Relaxed point defects in Al2SbP (I-42d)

Each is one defect in a periodic cell, named by the atoms that it adds and removes. Nearby atoms may have rearranged, and its site needn't be the most stable one. Unless it was free, the lattice is the bulk crystal's, which may come from another functional.

One interstitial Pd atom (Al24P12PdSb12, charge +2, atomic moments summing to 1.2 μB), relaxed in HSE06:
49
Lattice="2.9141 -8.7422 -5.7847 2.9141 8.7422 -5.7847 8.7422 -2.9141 5.7847" pbc="T T T"
Sb 5.813 -2.99 -8.722
P 8.713 -0.056 -8.682
Al 7.224 -1.314 -7.289
Al 4.387 1.235 -7.262
Al 4.367 -4.583 -7.201
P 5.806 -5.845 -5.772
Sb 8.785 -2.966 -5.79
P 5.825 -0.047 -5.835
P 11.654 -0.021 -5.785
Sb 2.92 8.701 -5.782
Pd 9.056 -5.727 -5.5
Al 4.592 -1.453 -4.353
Al 7.079 1.421 -4.441
Al 4.591 4.374 -4.43
Al 4.566 -7.315 -4.332
Al 7.001 -4.392 -4.304
Al 12.899 -4.386 -4.337
Al 10.453 -1.489 -4.341
Sb 8.728 -0.014 -2.962
P 5.828 2.887 -3.03
Sb 2.917 -5.829 -2.911
P 5.841 -2.872 -2.882
P 11.673 -2.929 -2.902
Sb 2.937 -0.002 -2.891
Sb 8.719 -5.844 -2.787
Al 7.344 4.115 -1.657
Al 4.383 -4.163 -1.481
Al 1.461 -1.676 -1.474
Al 7.329 -1.65 -1.462
Al 10.186 1.636 -1.514
Al 4.374 1.728 -1.502
Al 10.202 -10.025 -1.404
Al 7.244 -7.605 -1.441
Al 10.242 -4.12 -1.428
P 2.933 -2.908 -0.051
Sb 5.856 -5.824 -0.05
Sb 11.647 -5.826 0.012
P 8.74 -2.905 -0.002
Sb 11.645 -0.01 -0.042
Sb 5.837 0.064 0.02
P 8.731 2.88 0.014
Al 9.975 -7.293 1.442
Al 7.529 -4.4 1.41
Al 4.13 -1.456 1.418
Al 10.017 -1.47 1.434
Al 7.625 1.36 1.544
Sb 5.862 -2.88 2.829
P 8.737 -5.832 2.882
P 8.787 -0.077 2.966

One interstitial Pd atom (Al24P12PdSb12, charge +1, atomic moments summing to 0.6 μB), relaxed in HSE06:
49
Lattice="2.9141 -8.7422 -5.7847 2.9141 8.7422 -5.7847 8.7422 -2.9141 5.7847" pbc="T T T"
Sb 5.807 -2.958 -8.726
P 8.718 -0.027 -8.653
Al 7.233 -1.302 -7.269
Al 4.38 1.235 -7.252
Al 4.373 -4.567 -7.208
P 5.826 -5.811 -5.751
Sb 8.736 -2.958 -5.761
Sb 2.916 -2.907 -5.756
P 5.823 -0.033 -5.82
P 11.647 -0.022 -5.784
Sb 2.913 8.734 -5.778
Pd 8.792 -5.812 -5.564
Al 12.881 -4.38 -4.353
Al 7.064 1.439 -4.406
Al 4.578 4.38 -4.412
Al 4.582 -7.298 -4.319
Al 10.434 -1.482 -4.331
Al 4.592 -1.443 -4.332
Al 7.01 -4.355 -4.237
P 5.82 2.91 -3.005
Sb 2.917 -5.821 -2.901
P 11.665 -2.928 -2.898
Sb 2.907 0.004 -2.905
Sb 8.74 0.009 -2.949
Sb 8.746 -5.829 -2.769
P 5.816 -2.857 -2.836
Al 7.305 4.147 -1.575
Al 1.447 -1.662 -1.46
Al 4.355 1.711 -1.525
Al 10.202 1.658 -1.498
Al 10.2 -9.994 -1.428
Al 7.247 -7.543 -1.414
Al 4.366 -4.15 -1.443
Al 10.233 -4.111 -1.406
Al 7.323 -1.612 -1.445
Sb 5.831 -5.818 -0.007
P 2.915 -2.889 -0.028
P 8.745 -2.878 0.004
Sb 11.649 -0.005 -0.04
Sb 5.829 0.057 0.049
P 8.738 2.888 -0.029
Al 9.971 -7.293 1.445
Al 7.514 -4.365 1.426
Al 9.996 -1.437 1.445
Al 4.122 -1.441 1.452
Al 7.581 1.459 1.541
Sb 5.846 -2.884 2.849
P 8.742 -5.817 2.874
P 8.773 -0.024 2.94

One interstitial Pd atom (Al24P12PdSb12), relaxed in HSE06:
49
Lattice="2.9141 -8.7422 -5.7847 2.9141 8.7422 -5.7847 8.7422 -2.9141 5.7847" pbc="T T T"
Sb 5.939 -2.922 -8.608
Al 4.418 1.186 -7.274
Al 4.359 -4.619 -7.248
Al 7.349 -1.196 -7.181
Sb 2.999 2.911 -5.855
P 5.83 -5.845 -5.798
Sb 2.929 -2.923 -5.791
Sb 8.755 -2.915 -5.758
P 5.847 -0.001 -5.776
P 11.643 -0.004 -5.765
Sb 2.924 8.704 -5.752
Al 4.636 4.372 -4.36
Al 4.599 -7.292 -4.344
Al 12.916 -4.452 -4.33
Al 7.05 -4.377 -4.347
Al 4.586 -1.454 -4.34
Al 10.439 -1.477 -4.314
Al 7.095 1.453 -4.328
P 5.849 -8.733 -2.892
Sb 2.93 -5.831 -2.902
Sb 8.73 -5.812 -2.888
P 11.684 -2.961 -2.899
P 5.829 -2.911 -2.901
Sb 2.907 0.024 -2.923
Sb 8.765 -0.012 -2.889
P 5.835 2.899 -2.908
Al 1.469 -1.656 -1.464
Al 7.286 -1.669 -1.453
Al 4.369 1.67 -1.465
Al 10.209 1.694 -1.458
Al 7.249 4.184 -1.49
Al 10.154 -10.049 -1.372
Al 7.293 -7.491 -1.435
Al 4.385 -4.155 -1.448
Al 10.21 -4.157 -1.439
P 8.712 2.959 -0.076
Sb 5.838 -5.819 0.012
P 2.933 -2.899 -0.024
P 8.757 -2.893 -0.017
Sb 5.814 0.001 -0.018
Al 9.99 -7.283 1.448
Al 7.525 -4.348 1.439
Al 4.159 -1.45 1.438
Al 9.973 -1.406 1.437
Al 7.435 1.454 1.449
Pd 9.926 1.444 1.495
P 8.756 -5.812 2.877
Sb 5.822 -2.916 2.876
P 8.669 -0.086 2.961

One interstitial Pd atom (Al24P12PdSb12, charge +4), loosely relaxed in HSE06:
49
Lattice="2.9141 -8.7422 -5.7847 2.9141 8.7422 -5.7847 8.7422 -2.9141 5.7847" pbc="T T T"
Sb 5.869 -2.906 -8.686
Sb 5.773 2.941 -8.653
Al 7.396 -1.268 -7.288
Al 4.481 1.097 -7.286
Al 4.399 -4.497 -7.179
Sb 2.95 -8.626 -5.809
P 5.823 -5.772 -5.781
Sb 8.818 -2.891 -5.781
P 5.919 -0.077 -5.828
P 11.614 0.047 -5.763
Sb 3.201 2.462 -5.384
Al 7.057 -4.322 -4.373
Al 4.619 -1.45 -4.393
Al 7.098 1.408 -4.393
Al 4.595 -7.211 -4.323
Al 12.981 -4.299 -4.323
Al 10.485 -1.476 -4.341
Al 4.699 4.427 -4.306
Sb 3.008 0.29 -3.105
P 5.844 -8.69 -2.934
P 5.814 -2.87 -2.917
P 11.672 -2.917 -2.879
Sb 8.725 -0.04 -2.895
P 5.951 2.944 -2.914
P 11.643 2.911 -2.86
Sb 8.641 -5.735 -2.823
Al 7.268 -7.522 -1.455
Al 4.365 -4.136 -1.498
Al 1.391 -1.592 -1.483
Al 10.073 1.734 -1.511
Al 4.409 1.817 -1.45
Al 7.366 4.129 -1.479
Al 10.139 -9.953 -1.433
Al 10.219 -4.151 -1.44
Al 7.247 -1.69 -1.449
P 2.891 -2.854 -0.104
Sb 5.798 -5.791 -0.026
Sb 11.626 -5.786 0.043
P 8.624 -2.99 -0.005
Sb 5.786 0.048 -0.049
P 8.707 3.001 0.132
Pd 9.817 0.949 0.816
Al 9.968 -7.275 1.447
Al 4.107 -1.436 1.386
Al 7.441 -4.438 1.471
Al 9.612 -1.492 1.48
Al 7.336 1.485 1.493
Sb 5.784 -2.845 2.87
P 8.697 0.125 2.98

One interstitial Pd atom (Al24P12PdSb12, charge +3, atomic moments summing to 0.5 μB), loosely relaxed in HSE06:
49
Lattice="2.9141 -8.7422 -5.7847 2.9141 8.7422 -5.7847 8.7422 -2.9141 5.7847" pbc="T T T"
Sb 5.868 -2.905 -8.681
Sb 5.778 2.942 -8.646
Al 7.391 -1.272 -7.263
Al 4.486 1.088 -7.284
Al 4.393 -4.515 -7.186
Sb 2.943 -8.632 -5.819
P 5.82 -5.774 -5.764
Sb 8.807 -2.917 -5.775
P 5.931 -0.066 -5.813
P 11.615 0.043 -5.77
Sb 3.203 2.454 -5.394
Al 4.62 -1.45 -4.395
Al 7.095 1.432 -4.366
Al 4.588 -7.226 -4.314
Al 7.059 -4.321 -4.349
Al 12.979 -4.308 -4.33
Al 10.465 -1.466 -4.343
Al 4.688 4.425 -4.295
Sb 3.021 0.282 -3.099
P 5.838 -8.705 -2.922
P 5.806 -2.871 -2.907
P 11.677 -2.917 -2.894
Sb 8.746 -0.032 -2.899
P 5.929 2.938 -2.891
P 11.65 2.92 -2.88
Sb 8.662 -5.754 -2.833
Al 4.359 -4.125 -1.479
Al 10.222 -4.15 -1.45
Al 7.25 -1.667 -1.454
Al 1.398 -1.587 -1.489
Al 10.074 1.759 -1.52
Al 7.348 4.159 -1.475
Al 10.127 -9.946 -1.435
Al 7.256 -7.501 -1.446
Al 4.404 1.812 -1.428
P 2.891 -2.847 -0.088
Sb 5.785 -5.801 -0.027
Sb 11.633 -5.793 0.029
P 8.645 -2.987 -0.029
Sb 5.783 0.032 -0.044
P 8.718 3.001 0.104
Pd 9.818 0.935 0.785
Al 9.969 -7.278 1.443
Al 4.118 -1.429 1.406
Al 7.438 -4.418 1.452
Al 9.619 -1.495 1.474
Al 7.342 1.5 1.475
Sb 5.806 -2.859 2.864
P 8.691 0.105 2.966
